Relaxed structures from a DFT study of interstitial H in amorphous In-Sn-Zn oxide (In:Sn:Zn = 3:1:2)

They can include metastable forms and reference structures, such as a clean host or a free molecule. Learned potentials proposed many of the starting structures, and made any amorphous part.

A periodic cell (HIn30O85Sn10Zn20, charge +1), relaxed in r2SCAN:
146
Lattice="12.2943 0 0 0 12.2943 0 0 0 12.2943" pbc="T T T"
O 1.65 0.202 0.006
O 6.924 10.758 0.007
O 10.904 1.37 0.206
In 10.954 5.164 0.288
O 0.802 5.041 0.636
O 8.926 8.406 0.643
In 4.904 6.484 0.684
In 3.511 0.003 0.834
Zn 8.87 10.448 0.823
O 7.943 1.924 0.877
O 3.425 2.727 0.928
O 5.649 4.571 0.892
In 5.449 9.562 0.876
O 3.377 10.089 0.851
Zn 1.597 3.285 1.093
In 11.062 8.369 1.141
In 7.74 4.011 1.17
O 10.931 10.438 1.241
Zn 1.478 6.662 1.445
O 10.084 3.788 1.627
O 0.937 8.606 1.586
Zn 7.046 0.415 1.739
O 5.134 0.844 1.809
O 6.057 7.857 1.912
O 3.347 6.767 1.955
O 11.08 6.515 2.08
Zn 8.017 7.623 2.119
In 10.901 1.959 2.236
O 8.172 5.707 2.403
O 8.509 11.489 2.445
In 4.727 3.071 2.516
O 12.052 0.237 2.652
O 0.644 2.837 2.745
In 2.25 9.768 2.784
O 5.498 10.43 2.906
O 2.691 11.82 2.868
Zn 9.907 5.125 3.043
O 6.673 3.605 3.083
In 11.258 10.744 3.347
O 1.322 6.191 3.496
In 1.427 1.023 3.67
O 10.481 8.77 3.683
O 3.701 4.471 3.826
In 4.697 12.238 3.757
O 6.719 0.686 3.865
O 9.649 1.781 3.901
O 3.466 1.831 4.01
Zn 0.809 4.34 3.996
Sn 3.286 6.5 3.973
In 11.876 7.219 4.047
O 3.426 8.639 4.046
O 7.718 7.748 4.11
In 5.818 8.74 4.073
In 7.067 5.629 4.261
O 11.273 5.134 4.427
O 0.705 10.117 4.442
Sn 8.234 11.828 4.401
O 5.268 6.629 4.522
In 7.551 2.498 4.631
O 8.591 4.338 4.944
O 10.163 11.548 4.976
In 9.04 8.652 5.439
O 7.523 10.274 5.377
O 0.267 1.145 5.452
O 5.684 2.893 5.55
Sn 3.683 3.279 5.511
O 4.158 11.442 5.588
Sn 10.527 1.192 5.653
O 1.708 4.013 5.717
Zn 3.502 9.484 5.807
O 8.352 1.035 6.01
O 2.93 6.686 5.985
O 0.3 7.616 5.976
Sn 10.198 4.807 6.091
O 9.596 6.709 6.237
O 5.276 8.841 6.237
Sn 0.349 9.597 6.405
O 10.752 2.972 6.566
Zn 0.926 2.544 6.695
O 6.798 5.742 6.738
O 10.607 9.309 6.662
O 2.925 1.841 6.827
In 4.868 6.689 6.777
Zn 1.388 5.883 6.911
O 2.259 10.255 7.045
Zn 6.211 3.892 7.119
O 4.275 4.452 7.143
Sn 3.317 12.225 7.196
O 11.762 5.346 7.394
O 7.907 8.452 7.412
In 6.584 10.071 7.367
O 10.358 0.571 7.619
Zn 10.106 10.868 7.645
Zn 11.266 7.342 7.665
O 12.156 11.043 7.829
Sn 8.315 6.566 7.901
O 9.078 4.613 8.072
In 8.405 1.138 8.214
O 6.905 2.619 8.349
O 8.274 11.192 8.326
O 4.983 12.093 8.308
Zn 12.132 0.648 8.451
O 0.445 2.533 8.538
Zn 3.127 3.991 8.588
O 0.444 8.407 8.551
In 11.04 3.792 8.723
O 4.774 7.293 8.724
O 2.044 5.536 8.908
O 2.175 12.264 8.894
O 9.916 7.112 9.068
In 1.281 10.272 9.213
H 8.693 8.844 9.268
O 6.066 9.938 9.507
In 5.513 1.485 9.643
O 7.366 6.294 9.736
O 9.432 2.469 9.817
O 3.634 2.584 9.803
In 7.881 4.068 9.915
Zn 6.151 7.935 9.926
Zn 4.377 10.867 9.931
In 3.273 7.325 10.055
O 7.349 0.562 10.169
O 8.441 8.975 10.207
O 3 9.541 10.155
O 0.05 0.636 10.366
Zn 12.175 7.996 10.355
Sn 7.696 10.87 10.384
Sn 2.163 1.168 10.55
O 11.598 4.336 10.684
O 6.278 3.11 10.87
In 1.395 5.088 10.882
O 4.105 0.261 11.021
In 9.02 7.097 11.044
Zn 11.851 2.413 11.138
O 0.303 9.953 11.109
O 3.565 5.482 11.333
O 1.565 7.324 11.255
O 1.478 2.9 11.379
O 9.407 11.492 11.379
In 8.966 1.271 11.536
In 4.457 3.652 11.637
O 5.063 8.01 11.567
O 8.794 5.024 11.744
O 11.053 7.151 11.671
Zn 1.96 9.247 12.027
In 11.868 11.715 12.094

A periodic cell (HIn30O85Sn10Zn20, charge +1), relaxed in HSE06:
146
Lattice="12.2943 0 0 0 12.2943 0 0 0 12.2943" pbc="T T T"
O 1.663 0.221 0.035
O 10.902 1.359 0.204
In 10.97 5.172 0.256
O 0.806 5.046 0.614
In 4.891 6.488 0.691
O 8.938 8.405 0.66
O 7.925 1.953 0.832
Zn 8.862 10.454 0.816
In 3.515 12.252 0.842
O 3.458 2.798 0.935
O 5.691 4.609 0.86
In 5.45 9.554 0.889
O 3.384 10.074 0.866
Zn 1.613 3.296 1.085
In 7.75 4.026 1.162
In 11.063 8.372 1.152
O 10.944 10.438 1.252
Zn 1.463 6.646 1.486
O 10.117 3.794 1.593
O 0.95 8.607 1.592
Zn 7.035 0.473 1.748
O 5.103 0.832 1.822
O 6.051 7.853 1.909
O 3.347 6.724 1.976
O 11.13 6.522 2.072
Zn 8.007 7.609 2.114
In 10.919 1.967 2.228
O 8.192 5.694 2.418
O 8.463 11.505 2.428
In 4.721 3.071 2.537
O 12.057 0.237 2.645
O 0.655 2.837 2.737
In 2.255 9.754 2.8
O 5.475 10.406 2.928
O 2.681 11.803 2.882
Zn 9.951 5.138 2.998
O 6.67 3.593 3.061
In 11.283 10.739 3.357
O 1.326 6.186 3.527
In 1.423 1.023 3.662
O 10.502 8.76 3.683
O 3.71 4.463 3.849
In 4.686 12.227 3.763
O 6.707 0.681 3.867
O 9.666 1.838 3.885
O 3.456 1.829 4.01
Zn 0.8 4.331 4.012
Sn 3.294 6.484 3.989
In 11.887 7.22 4.066
O 7.715 7.746 4.11
O 3.417 8.62 4.056
In 5.812 8.719 4.075
In 7.074 5.63 4.25
O 11.252 5.141 4.433
Sn 8.219 11.819 4.384
O 5.28 6.617 4.523
O 0.703 10.104 4.463
In 7.541 2.495 4.619
O 10.152 11.583 4.916
O 8.534 4.338 5
O 0.236 1.178 5.418
In 9.046 8.637 5.431
O 7.552 10.273 5.378
O 5.678 2.897 5.531
Sn 3.682 3.266 5.519
Sn 10.506 1.209 5.629
O 4.153 11.461 5.602
O 1.712 4 5.725
Zn 3.516 9.504 5.807
O 8.351 1.026 5.974
O 2.951 6.662 5.988
O 0.304 7.62 5.986
Sn 10.174 4.806 6.085
O 9.589 6.7 6.25
O 5.285 8.841 6.232
Sn 0.35 9.59 6.428
O 10.676 2.974 6.571
O 10.611 9.332 6.621
Zn 0.931 2.521 6.696
O 2.913 1.82 6.81
O 6.789 5.755 6.788
In 4.874 6.688 6.786
Zn 1.399 5.854 6.917
O 2.255 10.268 7.042
Zn 6.221 3.887 7.105
O 4.279 4.429 7.139
Sn 3.312 12.224 7.211
O 11.741 5.334 7.38
O 7.924 8.441 7.387
In 6.617 10.039 7.359
O 10.338 0.563 7.588
Zn 10.101 10.866 7.631
Zn 11.265 7.33 7.657
O 12.156 11.043 7.834
Sn 8.316 6.574 7.919
O 9.076 4.636 8.118
In 8.4 1.129 8.197
O 6.919 2.598 8.327
O 8.266 11.192 8.325
O 4.959 12.125 8.327
Zn 12.088 0.639 8.477
O 0.389 2.516 8.518
O 0.421 8.442 8.538
Zn 3.164 3.994 8.609
In 11.031 3.796 8.713
O 4.757 7.289 8.728
O 2.038 5.508 8.909
O 2.185 12.263 8.911
O 9.909 7.156 9.067
In 1.278 10.285 9.221
H 8.734 8.837 9.306
O 6.066 9.939 9.476
In 5.521 1.497 9.633
O 9.427 2.457 9.821
O 3.646 2.574 9.822
O 7.38 6.318 9.75
In 7.9 4.069 9.918
Zn 6.139 7.934 9.931
Zn 4.373 10.874 9.92
In 3.283 7.334 10.071
O 2.993 9.545 10.149
O 7.338 0.556 10.161
O 8.428 8.981 10.221
O 0.079 0.619 10.384
Zn 12.176 8.019 10.357
Sn 7.677 10.871 10.376
Sn 2.185 1.157 10.57
O 11.61 4.329 10.67
O 6.271 3.14 10.819
In 1.408 5.082 10.877
O 4.093 0.255 11.042
In 9.024 7.108 11.046
Zn 11.865 2.402 11.126
O 0.316 9.974 11.118
O 1.564 7.322 11.223
O 3.565 5.479 11.323
O 1.489 2.888 11.372
O 9.369 11.49 11.381
In 8.967 1.26 11.526
In 4.485 3.674 11.639
O 5.045 8.003 11.576
O 8.807 5.039 11.739
O 11.046 7.165 11.675
Zn 1.961 9.235 12.029
In 11.903 11.725 12.13
O 6.896 10.72 12.272

A periodic cell (HIn30O85Sn10Zn20, charge +1), relaxed in r2SCAN:
146
Lattice="12.2943 0 0 0 12.2943 0 0 0 12.2943" pbc="T T T"
O 10.89 1.357 0.18
O 6.928 10.932 0.17
In 10.947 5.164 0.274
O 0.796 5.039 0.616
In 4.941 6.494 0.695
In 3.478 0.009 0.831
O 8.959 8.42 0.753
O 3.378 10.104 0.84
Zn 8.907 10.442 0.847
O 7.988 1.852 0.912
O 3.415 2.765 0.913
O 5.678 4.573 0.887
In 5.456 9.583 0.895
Zn 1.579 3.28 1.085
In 11.099 8.35 1.134
O 11.003 10.41 1.148
In 7.751 3.975 1.191
Zn 1.531 6.653 1.395
Zn 6.949 0.342 1.572
O 10.069 3.781 1.628
O 0.951 8.57 1.574
O 5.082 0.874 1.805
O 6.077 7.878 1.919
O 3.377 6.742 1.959
O 11.079 6.492 2.06
In 10.874 1.954 2.219
Zn 8.034 7.626 2.192
O 8.16 5.694 2.428
In 4.707 3.083 2.504
O 12.003 0.251 2.638
O 0.634 2.831 2.738
O 8.893 11.248 2.654
In 2.198 9.789 2.765
O 5.518 10.444 2.92
O 2.693 11.826 2.856
Zn 9.905 5.13 3.044
O 6.659 3.596 3.088
In 11.051 10.798 3.263
O 1.334 6.173 3.476
O 6.814 0.628 3.7
In 1.39 0.989 3.656
O 10.485 8.749 3.699
O 3.73 4.481 3.834
In 4.712 12.259 3.75
O 9.656 1.758 3.924
O 3.442 1.829 4
Zn 0.805 4.333 3.981
Sn 3.282 6.509 3.978
In 11.899 7.22 4.01
O 3.383 8.654 4.03
O 7.698 7.729 4.146
In 5.813 8.749 4.092
In 7.052 5.609 4.279
O 0.627 10.268 4.313
O 11.274 5.153 4.428
O 5.259 6.648 4.528
Sn 8.265 11.813 4.457
In 7.556 2.464 4.59
O 8.595 4.314 4.958
O 10.193 11.542 5.126
In 9.038 8.642 5.43
O 7.502 10.268 5.4
O 0.277 1.134 5.463
O 5.676 2.794 5.539
Sn 3.683 3.27 5.491
O 4.163 11.466 5.578
Sn 10.54 1.204 5.678
O 1.712 4.029 5.701
Zn 3.483 9.499 5.788
O 0.355 7.746 5.898
O 8.316 1.03 6.022
O 2.933 6.685 5.998
Sn 10.206 4.821 6.094
O 5.237 8.849 6.248
Sn 0.292 9.74 6.224
O 9.605 6.715 6.266
O 10.805 2.996 6.561
Zn 0.93 2.559 6.67
O 6.779 5.683 6.691
O 10.601 9.285 6.673
O 2.914 1.874 6.834
In 4.868 6.695 6.795
Zn 1.431 5.858 6.937
O 2.205 10.293 6.964
Zn 6.199 3.827 7.093
O 4.288 4.44 7.117
Sn 3.307 12.259 7.175
O 7.843 8.392 7.331
O 11.796 5.399 7.389
In 6.586 10.049 7.384
Zn 11.356 7.394 7.544
O 10.354 0.614 7.649
Zn 10.096 10.891 7.598
O 12.137 11.045 7.775
Sn 8.243 6.539 7.863
O 9.178 4.686 8.081
In 8.387 1.102 8.233
O 8.299 11.143 8.342
O 4.957 12.19 8.289
Zn 12.156 0.64 8.434
O 6.937 2.636 8.373
O 0.486 2.533 8.525
Zn 3.146 3.956 8.563
O 0.436 8.31 8.624
In 11.087 3.781 8.704
O 4.882 7.274 8.765
O 2.095 5.52 8.911
O 2.162 12.239 8.88
O 9.867 7.392 9.023
H 9.547 8.311 8.997
In 1.276 10.192 9.117
O 5.997 10.069 9.475
In 5.528 1.476 9.663
O 7.434 6.159 9.7
O 9.437 2.473 9.83
O 3.648 2.587 9.81
In 7.901 4.047 9.929
Zn 4.314 10.924 9.902
Zn 6.219 8.04 9.953
In 3.347 7.323 10.083
O 3.007 9.522 10.093
O 7.361 0.508 10.17
O 0.042 0.655 10.344
Zn 12.221 7.967 10.419
O 8.007 8.809 10.417
Sn 7.702 10.786 10.403
Sn 2.153 1.175 10.526
O 11.602 4.353 10.663
O 6.314 3.055 10.918
In 1.426 5.079 10.874
O 4.081 0.274 11.027
Zn 11.835 2.422 11.136
O 0.352 9.957 11.06
In 8.892 7.132 11.185
O 3.601 5.484 11.339
O 1.619 7.309 11.302
O 1.466 2.902 11.363
O 9.408 11.426 11.368
In 8.964 1.225 11.517
In 4.485 3.655 11.632
O 10.984 7.151 11.634
O 5.054 8.038 11.586
O 8.792 5.043 11.794
Zn 1.998 9.266 11.984
In 11.897 11.707 12.049
O 1.631 0.231 12.291

A periodic cell (HIn30O85Sn10Zn20, charge +1), relaxed in HSE06:
146
Lattice="12.2943 0 0 0 12.2943 0 0 0 12.2943" pbc="T T T"
O 1.639 0.26 0.03
O 10.889 1.349 0.176
In 10.956 5.173 0.244
O 6.898 10.935 0.173
O 0.796 5.043 0.597
In 4.929 6.503 0.705
O 8.97 8.415 0.762
Zn 8.909 10.441 0.849
In 3.472 12.252 0.841
O 7.96 1.874 0.866
O 3.446 2.849 0.923
O 5.722 4.618 0.852
In 5.458 9.583 0.913
O 3.382 10.086 0.857
Zn 1.592 3.288 1.078
In 11.102 8.35 1.138
O 11.024 10.405 1.149
In 7.759 3.992 1.185
Zn 1.516 6.635 1.442
Zn 6.907 0.382 1.54
O 10.091 3.784 1.597
O 0.963 8.567 1.577
O 5.039 0.862 1.818
O 6.072 7.88 1.918
O 11.122 6.497 2.048
O 3.378 6.701 1.983
In 10.891 1.961 2.21
Zn 8.026 7.613 2.188
In 4.697 3.083 2.529
O 8.175 5.682 2.45
O 11.999 0.25 2.631
O 0.642 2.828 2.732
O 8.913 11.214 2.673
In 2.189 9.773 2.787
O 5.493 10.422 2.946
O 2.68 11.805 2.873
Zn 9.943 5.141 3.002
O 6.651 3.582 3.061
In 11.051 10.797 3.266
O 1.337 6.172 3.508
In 1.382 0.984 3.647
O 6.817 0.607 3.679
O 10.5 8.736 3.702
In 4.702 12.247 3.757
O 9.664 1.787 3.905
O 3.734 4.472 3.86
O 3.433 1.824 4.001
Zn 0.797 4.325 3.996
Sn 3.288 6.494 3.996
In 11.905 7.219 4.029
O 3.369 8.637 4.044
O 7.694 7.733 4.149
In 5.806 8.727 4.093
In 7.065 5.614 4.286
O 0.615 10.262 4.325
O 11.255 5.161 4.431
Sn 8.267 11.807 4.448
O 5.268 6.636 4.527
In 7.546 2.454 4.563
O 8.548 4.302 5
O 10.193 11.57 5.106
O 0.251 1.16 5.43
In 9.046 8.632 5.423
O 7.54 10.273 5.417
O 5.671 2.79 5.515
Sn 3.68 3.253 5.499
O 4.17 11.486 5.596
Sn 10.523 1.22 5.66
O 1.716 4.014 5.71
Zn 3.502 9.521 5.79
O 0.36 7.763 5.901
O 8.312 1.028 5.99
O 2.953 6.658 6.005
Sn 10.183 4.817 6.085
O 5.253 8.847 6.245
Sn 0.294 9.744 6.234
O 9.59 6.704 6.264
O 10.767 3.002 6.55
O 10.603 9.297 6.648
Zn 0.925 2.538 6.669
O 6.771 5.692 6.716
O 2.901 1.853 6.82
In 4.874 6.694 6.803
Zn 1.446 5.817 6.945
O 2.204 10.313 6.958
Zn 6.209 3.815 7.072
O 4.293 4.412 7.113
Sn 3.304 12.258 7.19
O 7.858 8.377 7.329
O 11.78 5.4 7.369
In 6.62 10.021 7.381
Zn 11.36 7.396 7.537
O 10.332 0.617 7.628
Zn 10.091 10.898 7.576
O 12.14 11.049 7.77
Sn 8.246 6.532 7.867
O 9.182 4.692 8.09
In 8.379 1.097 8.221
O 8.297 11.144 8.348
O 4.935 12.219 8.31
O 6.948 2.623 8.359
Zn 12.115 0.637 8.459
O 0.433 2.522 8.51
Zn 3.178 3.95 8.581
O 0.413 8.349 8.617
In 11.088 3.805 8.692
O 4.871 7.272 8.769
O 2.087 5.486 8.912
O 2.175 12.238 8.899
O 9.86 7.404 9.016
H 9.533 8.314 8.977
In 1.274 10.207 9.121
O 6.002 10.075 9.452
In 5.534 1.487 9.661
O 7.452 6.16 9.699
O 9.427 2.473 9.84
O 3.659 2.577 9.832
In 7.913 4.049 9.928
Zn 4.312 10.931 9.892
Zn 6.21 8.041 9.965
In 3.356 7.333 10.094
O 3.003 9.523 10.083
O 7.352 0.507 10.163
O 0.073 0.639 10.361
Zn 12.225 7.993 10.42
O 7.989 8.818 10.444
Sn 7.685 10.792 10.403
Sn 2.174 1.165 10.548
O 11.614 4.35 10.651
O 6.305 3.081 10.876
In 1.441 5.076 10.874
O 4.068 0.264 11.051
Zn 11.848 2.413 11.12
O 0.371 9.983 11.067
In 8.899 7.146 11.178
O 3.602 5.49 11.328
O 1.62 7.308 11.266
O 1.478 2.894 11.356
O 9.368 11.426 11.379
In 8.968 1.221 11.509
In 4.511 3.684 11.637
O 10.98 7.166 11.632
O 5.042 8.039 11.601
O 8.805 5.066 11.793
Zn 2.001 9.25 11.986
In 11.932 11.719 12.083

A periodic cell (HIn30O85Sn10Zn20, charge +1), relaxed in r2SCAN:
146
Lattice="12.2943 0 0 0 12.2943 0 0 0 12.2943" pbc="T T T"
O 10.901 1.354 0.175
O 6.951 10.965 0.186
In 10.948 5.188 0.288
O 0.811 5.054 0.645
In 4.935 6.478 0.69
O 9.04 8.448 0.737
In 3.471 0.03 0.818
In 5.455 9.597 0.78
O 3.383 10.118 0.804
O 8.003 1.865 0.928
O 3.417 2.782 0.907
O 5.684 4.564 0.872
Zn 8.943 10.432 0.865
Zn 1.573 3.271 1.082
In 11.15 8.359 1.114
O 11.062 10.427 1.144
In 7.764 3.999 1.179
Zn 1.574 6.66 1.42
Zn 6.949 0.348 1.554
O 10.065 3.796 1.629
O 0.997 8.582 1.553
O 5.09 0.894 1.776
O 6.116 7.9 1.827
O 3.424 6.774 2.017
O 11.078 6.514 2.08
Zn 8.103 7.606 2.118
In 10.865 1.958 2.209
O 8.149 5.703 2.439
In 4.734 3.115 2.478
O 11.984 0.275 2.691
O 0.618 2.831 2.719
In 2.221 9.808 2.739
O 8.901 11.218 2.676
O 5.494 10.471 2.836
O 2.69 11.845 2.835
O 6.676 3.612 3.091
Zn 9.896 5.129 3.062
In 11.049 10.804 3.256
O 1.354 6.209 3.492
O 6.825 0.625 3.684
In 1.388 1.007 3.669
In 4.721 12.29 3.719
O 10.491 8.768 3.752
O 9.65 1.735 3.922
O 3.458 1.847 3.945
Zn 0.783 4.359 3.944
O 3.896 4.547 3.885
In 5.819 8.724 3.854
Sn 3.289 6.52 4.04
In 11.887 7.223 4.037
O 3.45 8.693 4.033
O 7.697 7.768 4.074
In 7.071 5.642 4.322
O 0.642 10.273 4.277
O 11.281 5.171 4.428
Sn 8.262 11.81 4.468
In 7.575 2.466 4.576
O 5.28 6.781 4.641
O 8.631 4.314 4.923
O 10.182 11.518 5.145
In 8.995 8.654 5.429
O 7.394 10.281 5.388
O 0.295 1.053 5.503
O 5.687 2.734 5.54
Sn 3.696 3.232 5.464
O 1.76 3.909 5.535
O 4.139 11.5 5.532
Sn 10.55 1.19 5.673
Zn 3.454 9.579 5.725
O 0.38 7.796 5.9
O 8.332 1.028 6.036
Sn 10.216 4.835 6.102
O 2.936 6.712 6.064
O 9.556 6.72 6.213
Sn 0.253 9.783 6.179
O 10.919 3.011 6.496
Zn 0.849 2.631 6.592
O 6.795 5.617 6.69
O 10.58 9.277 6.687
O 4.963 9.076 6.823
O 2.922 1.882 6.85
In 4.835 6.43 6.859
O 2.163 10.343 6.921
Zn 6.216 3.748 7.093
O 4.265 4.344 7.159
Zn 1.337 6.373 7.205
O 7.712 8.361 7.238
Sn 3.309 12.268 7.165
O 11.784 5.473 7.384
In 6.675 10.169 7.439
O 10.405 0.637 7.654
Zn 11.175 7.496 7.659
H 4.72 8.645 7.691
Zn 10.131 10.873 7.682
O 12.124 11.008 7.807
Sn 8.285 6.571 7.893
O 9.169 4.61 8.013
In 8.451 1.133 8.268
O 4.969 12.182 8.269
Zn 12.232 0.678 8.388
O 6.954 2.603 8.391
Zn 2.885 3.795 8.444
O 8.356 11.162 8.387
O 0.58 2.632 8.501
O 0.562 8.169 8.57
In 11.136 3.883 8.703
O 4.821 7.37 8.708
O 2.114 5.528 8.944
O 2.148 12.239 8.863
O 9.846 7.194 9.05
In 1.309 10.148 9.065
O 6.02 10.097 9.513
In 5.534 1.467 9.658
O 7.334 6.133 9.652
O 3.622 2.575 9.795
O 9.455 2.487 9.852
In 7.906 4.062 9.924
Zn 4.326 10.93 9.895
Zn 6.226 8.01 9.956
In 3.349 7.307 10.118
O 3.024 9.518 10.066
O 7.378 0.503 10.187
O 0.035 0.698 10.303
Zn 12.252 7.922 10.372
Sn 7.724 10.78 10.447
Sn 2.153 1.176 10.516
O 7.909 8.802 10.558
O 11.621 4.369 10.681
O 6.313 3.05 10.91
In 1.439 5.078 10.905
O 4.091 0.273 11.017
In 9.018 7.158 11.01
O 0.338 9.934 10.985
Zn 11.819 2.437 11.127
O 1.635 7.317 11.325
O 1.461 2.897 11.376
O 3.608 5.49 11.378
O 9.443 11.433 11.385
In 8.965 1.24 11.528
In 4.478 3.645 11.598
O 11.062 7.152 11.644
O 5.01 8.015 11.559
O 8.808 5.076 11.766
Zn 1.98 9.286 11.964
In 11.867 11.695 11.966
O 1.625 0.188 12.246

A periodic cell (HIn30O85Sn10Zn20, charge +1), relaxed in HSE06:
146
Lattice="12.2943 0 0 0 12.2943 0 0 0 12.2943" pbc="T T T"
O 1.634 0.273 0.038
O 10.903 1.361 0.185
In 10.955 5.203 0.24
O 6.907 10.979 0.185
O 0.812 5.072 0.594
In 4.911 6.504 0.668
O 9.047 8.459 0.75
O 5.726 4.635 0.83
In 5.454 9.602 0.793
O 3.38 10.085 0.837
In 3.465 12.242 0.843
O 7.96 1.898 0.871
O 3.445 2.912 0.919
Zn 8.957 10.444 0.892
Zn 1.583 3.304 1.069
In 11.147 8.364 1.117
In 7.768 4.027 1.168
O 11.096 10.421 1.191
Zn 6.886 0.404 1.508
Zn 1.528 6.622 1.492
O 10.093 3.798 1.587
O 1.015 8.563 1.553
O 5.021 0.897 1.801
O 6.106 7.903 1.814
O 3.414 6.738 2.018
O 11.143 6.516 2.057
Zn 8.095 7.603 2.111
In 10.891 1.967 2.214
In 4.717 3.128 2.502
O 8.178 5.698 2.46
O 11.988 0.258 2.693
O 0.636 2.842 2.724
O 8.938 11.169 2.715
In 2.195 9.775 2.792
O 5.475 10.455 2.863
O 2.675 11.805 2.875
O 6.662 3.598 3.046
Zn 9.952 5.147 2.999
In 11.075 10.777 3.316
O 1.359 6.201 3.531
O 6.825 0.6 3.647
In 1.384 1.001 3.654
O 10.49 8.73 3.743
In 4.711 12.284 3.732
In 5.807 8.694 3.834
O 9.656 1.754 3.896
O 3.836 4.519 3.899
O 3.417 1.852 3.971
Zn 0.785 4.342 3.989
Sn 3.311 6.506 4.029
In 11.889 7.223 4.063
O 7.69 7.783 4.076
O 3.458 8.677 4.055
In 7.114 5.665 4.335
O 11.264 5.163 4.425
O 0.632 10.154 4.365
In 7.557 2.448 4.526
Sn 8.261 11.803 4.459
O 5.299 6.746 4.605
O 8.575 4.282 4.952
O 10.176 11.544 5.141
O 0.269 1.127 5.447
In 9.015 8.641 5.424
O 7.448 10.287 5.416
O 5.67 2.74 5.497
Sn 3.682 3.233 5.485
O 4.145 11.547 5.56
Sn 10.531 1.2 5.653
O 1.74 4.018 5.669
Zn 3.492 9.631 5.731
O 0.369 7.687 5.945
O 8.31 1.028 5.991
O 2.979 6.654 6.027
Sn 10.177 4.806 6.079
O 9.539 6.686 6.192
Sn 0.309 9.666 6.314
O 10.857 3.001 6.479
Zn 0.84 2.609 6.623
O 6.801 5.63 6.692
O 10.598 9.268 6.662
O 2.893 1.889 6.849
O 5.013 9.069 6.791
In 4.856 6.423 6.851
Zn 6.26 3.734 7.046
Zn 1.376 5.948 6.952
O 2.202 10.364 6.959
O 4.309 4.335 7.148
O 7.749 8.34 7.234
Sn 3.3 12.285 7.192
O 11.755 5.411 7.357
In 6.734 10.126 7.445
O 10.354 0.64 7.63
Zn 11.234 7.421 7.642
Zn 10.143 10.876 7.629
H 4.748 8.648 7.65
O 12.141 11.064 7.784
Sn 8.307 6.56 7.889
O 9.148 4.602 8.013
In 8.422 1.116 8.249
O 4.939 12.228 8.303
Zn 12.144 0.681 8.444
O 6.954 2.587 8.375
O 8.367 11.155 8.4
O 0.45 2.583 8.504
Zn 3.017 3.817 8.501
O 0.441 8.414 8.534
In 11.081 3.865 8.702
O 4.814 7.381 8.685
O 2.084 5.461 8.88
O 2.175 12.275 8.902
O 9.868 7.163 9.033
In 1.286 10.266 9.14
O 6.034 10.109 9.494
O 7.349 6.14 9.637
In 5.545 1.477 9.675
O 3.65 2.566 9.833
O 9.434 2.488 9.858
In 7.904 4.067 9.92
Zn 4.332 10.944 9.883
Zn 6.226 8.009 9.959
In 3.347 7.357 10.084
O 3.011 9.55 10.073
O 7.376 0.502 10.183
Zn 12.211 8.018 10.338
O 0.077 0.659 10.355
Sn 7.717 10.787 10.457
Sn 2.179 1.179 10.565
O 7.912 8.81 10.56
O 11.621 4.364 10.662
O 6.3 3.084 10.873
In 1.435 5.101 10.859
In 9.029 7.171 10.983
O 4.074 0.263 11.061
Zn 11.846 2.43 11.115
O 0.361 9.992 11.056
O 1.601 7.325 11.192
O 3.606 5.524 11.321
O 1.478 2.913 11.357
O 9.401 11.437 11.426
In 8.975 1.239 11.523
In 4.5 3.702 11.603
O 11.055 7.187 11.631
O 4.997 8.039 11.554
O 8.817 5.104 11.755
Zn 1.976 9.241 11.986
In 11.918 11.728 12.072
